Relaxed surfaces of ZnAl7As8 (F-43m)

Miller indices refer to the conventional cell with roughly a = 11.3 Å. A slab's termination, or an adsorbate's site, needn't be the most stable one. Unless it was free, the lattice is the bulk crystal's, which may come from another functional.

A (110) slab (21 Al, 24 As and 3 Zn atoms), relaxed in r2SCAN with the first 24 atoms held:
48
Lattice="8.0238 0 0 0 11.3473 0 0 0 23.9804" pbc="T T F"
As 4.012 4.3 5.474
As 0 4.413 5.53
As 0 10.074 5.523
As 4.012 10.064 5.537
Al 1.995 3.222 6.179
Al 6.028 3.222 6.179
Al 2.001 8.902 6.217
Al 6.023 8.902 6.217
Zn 4.012 5.567 7.583
Al 0 5.645 7.663
Al 0 11.286 7.671
Al 4.012 11.3 7.664
As 2.004 1.382 7.761
As 6.02 1.382 7.761
As 2.03 7.045 7.755
As 5.994 7.045 7.755
As 0 4.254 9.741
As 4.012 4.26 9.736
Al 1.995 8.51 9.732
Al 6.029 8.51 9.732
As 0 9.933 9.749
As 4.012 9.928 9.744
Al 2.017 2.837 9.753
Al 6.007 2.837 9.753
Al 4.012 0.001 11.745
Al 0 5.678 11.719
Al 4.012 5.7 11.714
Zn 0 11.337 11.748
As 2.009 1.439 11.78
As 6.015 1.439 11.78
As 2 7.115 11.765
As 6.024 7.115 11.765
As 0 4.198 13.704
As 4.012 4.247 13.698
As 0 9.893 13.751
As 4.012 9.887 13.758
Al 2.023 2.798 13.857
Al 6.001 2.798 13.857
Al 1.99 8.46 13.858
Al 6.034 8.46 13.858
Al 0 0.393 15.275
Al 4.012 0.409 15.292
Al 0 6.034 15.272
Zn 4.012 6.045 15.34
As 1.991 7.139 15.922
As 6.033 7.139 15.922
As 2.002 1.561 15.976
As 6.021 1.561 15.976

A (110) slab with Cl added as an adsorbate (21 Al, 24 As, 1 Cl and 3 Zn atoms), relaxed in r2SCAN with the first 24 atoms held:
49
Lattice="8.0238 0 0 0 11.3473 0 0 0 23.9804" pbc="T T F"
As 2 1.535 5.516
As 6.024 1.535 5.516
As 1.993 7.136 5.571
As 6.031 7.136 5.571
Zn 4.012 6.026 6.14
Al 0 0.362 6.212
Al 4.012 0.384 6.191
Al 0 6.023 6.207
Al 2.019 2.765 7.641
Al 6.005 2.765 7.641
Al 1.992 8.443 7.643
Al 6.032 8.443 7.643
As 0 9.874 7.749
As 4.012 9.875 7.736
As 0 4.177 7.766
As 4.012 4.211 7.76
Zn 0 0 9.732
Al 4.012 0.015 9.732
As 2 1.414 9.732
As 6.024 1.414 9.732
Al 0 5.674 9.732
Al 4.012 5.659 9.732
As 2.007 7.093 9.732
As 6.016 7.093 9.732
Al 1.956 2.765 11.708
Al 6.087 2.76 11.733
Al 1.976 8.601 11.668
Al 6.033 8.593 11.671
As 8.011 9.997 11.741
As 0.006 4.301 11.789
As 4.007 9.977 11.76
As 4.021 4.091 11.86
As 1.963 1.294 13.688
As 6.058 1.365 13.732
Al 7.999 5.706 13.849
As 6.173 7.343 13.773
As 1.798 7.353 13.764
Al 4.041 11.325 13.853
Al 7.992 11.254 13.867
Zn 3.982 6.616 14.016
As 4.02 4.291 14.367
Al 1.826 3.298 14.963
Al 6.005 3.097 15.442
Al 1.917 9.133 15.378
Al 6.082 9.128 15.388
As 8.014 4.453 15.946
As 3.999 10.174 16.027
As 8.012 10.324 16.165
Cl 4.952 2.617 17.242

A (110) slab with Cl added as an adsorbate (21 Al, 24 As, 1 Cl and 3 Zn atoms), relaxed in r2SCAN with the first 24 atoms held:
49
Lattice="8.0238 0 0 0 11.3473 0 0 0 23.9804" pbc="T T F"
As 4.012 4.3 5.474
As 0 4.413 5.53
As 0 10.074 5.523
As 4.012 10.064 5.537
Al 1.995 3.222 6.179
Al 6.028 3.222 6.179
Al 2.001 8.902 6.217
Al 6.023 8.902 6.217
Zn 4.012 5.567 7.583
Al 0 5.645 7.663
Al 0 11.286 7.671
Al 4.012 11.3 7.664
As 2.004 1.382 7.761
As 6.02 1.382 7.761
As 2.03 7.045 7.755
As 5.994 7.045 7.755
As 0 4.254 9.741
As 4.012 4.26 9.736
Al 1.995 8.51 9.732
Al 6.029 8.51 9.732
As 0 9.933 9.749
As 4.012 9.928 9.744
Al 2.017 2.837 9.753
Al 6.007 2.837 9.753
Zn 0.005 0.031 11.726
Al 4.009 5.705 11.689
As 1.987 7.068 11.666
As 2.06 1.436 11.784
Al 8 5.645 11.752
As 6.036 7.112 11.79
Al 4.066 11.337 11.755
As 6 1.527 11.861
Al 2.266 8.332 13.72
As 0.283 9.856 13.708
Al 1.926 2.798 13.828
As 7.963 4.258 13.778
As 3.773 4.461 13.8
As 4.214 9.829 13.765
Al 6.303 8.464 13.859
Al 5.925 2.918 13.961
Al 0.078 0.385 15.224
Al 4.058 0.388 15.251
As 2.686 6.284 15.251
Al 0.249 5.608 15.8
As 2.063 1.551 15.945
As 6.063 1.508 15.963
Zn 4.84 6.648 16.082
As 6.915 7.634 16.11
Cl 0.213 4.479 17.595

A (110) slab (21 Al, 24 As and 3 Zn atoms), relaxed in r2SCAN with the first 24 atoms held:
48
Lattice="8.0238 0 0 0 11.3473 0 0 0 23.9804" pbc="T T F"
As 2 1.535 5.516
As 6.024 1.535 5.516
As 1.993 7.136 5.571
As 6.031 7.136 5.571
Zn 4.012 6.026 6.14
Al 0 0.362 6.212
Al 4.012 0.384 6.191
Al 0 6.023 6.207
Al 2.019 2.765 7.641
Al 6.005 2.765 7.641
Al 1.992 8.443 7.643
Al 6.032 8.443 7.643
As 0 9.874 7.749
As 4.012 9.875 7.736
As 0 4.177 7.766
As 4.012 4.211 7.76
Zn 0 0 9.732
Al 4.012 0.015 9.732
As 2 1.414 9.732
As 6.024 1.414 9.732
Al 0 5.674 9.732
Al 4.012 5.659 9.732
As 2.007 7.093 9.732
As 6.016 7.093 9.732
Al 1.96 2.76 11.697
Al 6.058 2.76 11.695
Al 1.969 8.569 11.677
Al 6.053 8.57 11.677
As 4.01 9.931 11.748
As 8.023 9.957 11.703
As 8.022 4.292 11.819
As 4.009 4.1 11.97
As 1.947 1.242 13.652
As 6.065 1.241 13.65
Al 8.022 5.738 13.845
As 1.85 7.322 13.791
As 6.172 7.325 13.791
Al 8.019 11.158 13.817
Al 4.006 11.258 13.822
Zn 4.011 6.547 14.06
As 4.016 4.255 14.559
Al 1.818 3.184 14.973
Al 6.212 3.179 14.973
Al 1.925 9.101 15.395
Al 6.086 9.103 15.397
As 0.001 4.413 15.967
As 4.005 10.172 16.027
As 8.018 10.304 16.157
